Relaxed surfaces of Cs2LiTaO4 (Pca21)

Miller indices refer to the conventional cell with roughly a = 12.2 Å, b = 6.1 Å, c = 17.3 Å. A slab's termination, or an adsorbate's site, needn't be the most stable one. Unless it was free, the lattice is the bulk crystal's, which may come from another functional.

A (012) slab (48 Cs, 24 Li, 96 O and 24 Ta atoms), relaxed in r2SCAN with the first 78 atoms held:
192
Lattice="12.0974 0 0 0 20.9682 0 0 0 30.8713" pbc="T T F"
Cs 9.173 9.76 12.535
Cs 8.974 20.244 12.535
Cs 0.166 4.337 12.84
Cs 6.215 4.341 12.835
Cs 5.882 14.821 12.84
Cs 11.931 14.825 12.835
Cs 3.124 9.359 13.11
Cs 2.925 19.843 13.11
O 9.414 3.161 13.27
O 8.732 13.645 13.27
O 5.834 7.333 13.507
O 11.956 8.321 13.502
O 0.215 17.817 13.507
O 6.19 18.805 13.502
O 2.669 1.957 13.736
Cs 9.223 6.275 13.732
O 3.38 12.441 13.736
Cs 8.923 16.76 13.732
Cs 5.982 0.826 14.049
Cs 12.031 0.83 14.043
Cs 0.066 11.31 14.049
Cs 6.115 11.315 14.043
Cs 3.174 5.846 14.347
Cs 2.874 16.331 14.347
Ta 9.189 2.718 15.059
Ta 8.957 13.203 15.059
O 8.718 0.926 15.213
O 9.429 11.41 15.213
Ta 0.092 7.821 15.273
Ta 6.141 7.825 15.267
Ta 5.957 18.306 15.273
Ta 12.006 18.309 15.267
O 4.737 3.374 15.418
O 11.883 5.999 15.418
O 7.87 8.478 15.449
O 1.311 13.858 15.418
O 6.264 16.483 15.418
O 10.276 18.962 15.449
Ta 3.14 2.43 15.471
Ta 2.909 12.914 15.471
O 7.889 3.807 15.808
O 1.822 8.217 15.823
O 4.924 9.139 15.762
O 10.257 14.292 15.808
O 4.227 18.701 15.823
O 1.125 19.623 15.762
O 10.786 2.994 15.963
O 7.36 13.478 15.963
O 1.84 3.509 16.235
O 4.208 13.993 16.235
O 5.907 6.336 16.346
O 10.973 8.739 16.336
Li 9.199 9.722 16.289
O 0.142 16.82 16.346
O 7.174 19.223 16.336
Li 8.947 20.206 16.289
O 3.366 0.904 16.504
Li 0.058 4.352 16.51
Li 6.107 4.356 16.505
O 2.683 11.388 16.504
Li 5.991 14.836 16.51
Li 12.039 14.84 16.505
Li 3.15 9.435 16.701
Li 2.899 19.919 16.701
Cs 9.173 6.326 17.456
Cs 8.974 16.81 17.456
Cs 0.166 0.903 17.761
Cs 6.215 0.906 17.756
Cs 5.882 11.387 17.761
Cs 11.931 11.391 17.756
Cs 3.124 5.924 18.031
Cs 2.925 16.409 18.031
O 8.732 10.211 18.19
O 9.414 20.695 18.19
O 5.834 3.899 18.427
O 11.956 4.887 18.423
O 0.215 14.383 18.427
O 6.19 15.371 18.423
O 9.276 6.473 8.537
O 8.87 16.957 8.537
Cs 2.925 2.315 8.575
Cs 6.422 4.419 8.617
Cs 9.255 9.557 8.641
Cs 3.124 12.799 8.575
Cs 11.725 14.903 8.617
Cs 8.891 20.041 8.641
O 0.448 0.51 8.699
Cs 11.937 4.784 8.712
O 5.6 10.994 8.699
Cs 6.209 15.268 8.712
O 5.817 1.496 8.762
O 0.232 11.98 8.762
O 2.704 5.214 8.986
O 3.345 15.698 8.986
Cs 3.498 8.95 9.195
Cs 2.551 19.434 9.195
Ta 9.146 6.18 10.342
Ta 9 16.664 10.342
Ta 5.848 0.751 10.446
Ta 12.03 0.833 10.434
O 11.795 9.445 10.435
Ta 0.201 11.235 10.446
Ta 6.116 11.317 10.434
O 6.351 19.929 10.435
O 10.229 1.281 10.626
O 4.858 6.601 10.59
O 7.917 11.765 10.626
O 1.19 17.085 10.59
O 8.478 4.474 10.657
Ta 3.222 5.731 10.683
O 9.668 14.958 10.657
Ta 2.826 16.215 10.683
O 1.019 2.208 11.062
O 10.836 6.31 11.132
O 5.029 12.692 11.062
O 7.311 16.794 11.132
O 4.128 0.921 11.157
O 8.044 7.439 11.158
O 1.921 11.405 11.157
O 10.102 17.923 11.158
Li 8.852 2.625 11.32
Li 9.294 13.11 11.32
Li 0.098 7.751 11.44
Li 5.951 18.235 11.44
O 7.056 1.662 11.549
O 1.972 6.874 11.47
Li 6.152 7.808 11.519
O 5.756 9.795 11.462
O 11.09 12.146 11.549
O 4.077 17.358 11.47
Li 11.994 18.292 11.519
O 0.293 20.279 11.462
O 3.405 4.241 11.782
O 2.644 14.725 11.782
Li 2.867 2.332 11.855
Li 3.182 12.816 11.855
Cs 9.224 2.851 18.436
Cs 8.922 13.335 18.436
Cs 0.172 7.904 18.698
Cs 6.081 7.92 18.735
Cs 5.877 18.388 18.698
Cs 12.065 18.404 18.735
O 3.194 8.905 18.808
O 2.854 19.389 18.808
Cs 3.149 2.431 19.447
Cs 2.899 12.915 19.447
Ta 8.969 9.822 19.987
Ta 9.177 20.306 19.987
Ta 6.179 4.418 20.164
Ta 0.07 4.481 20.21
O 9.45 8.037 20.247
Ta 11.967 14.902 20.164
Ta 5.979 14.965 20.21
O 8.696 18.521 20.247
O 7.909 5.105 20.303
O 10.237 15.589 20.303
O 11.883 2.655 20.462
O 6.263 13.139 20.462
Ta 2.923 9.426 20.552
Ta 3.126 19.911 20.552
O 7.866 0.451 20.681
O 1.782 5.007 20.677
O 4.955 5.734 20.69
Li 9.334 6.228 20.677
O 1.283 10.307 20.677
O 10.28 10.935 20.681
O 4.267 15.491 20.677
O 1.094 16.218 20.69
Li 8.813 16.712 20.677
O 4.766 20.791 20.677
O 7.38 10.151 20.894
O 10.767 20.635 20.894
Li 0.075 0.892 20.989
Li 6.141 1.052 21.037
Li 5.974 11.376 20.989
Li 12.006 11.536 21.037
O 4.358 10.479 21.059
O 1.691 20.963 21.059
O 6.087 2.901 21.214
O 10.919 5.431 21.223
Li 3.181 6.096 21.22
O 12.059 13.385 21.214
O 7.227 15.915 21.223
Li 2.867 16.58 21.22
O 2.867 7.915 21.642
O 3.182 18.399 21.642
Cs 9.109 2.836 22.111
Cs 9.037 13.32 22.111
Cs 11.972 7.963 22.342
Cs 6.174 18.447 22.342
Cs 5.84 8.1 22.423
Cs 0.209 18.584 22.423
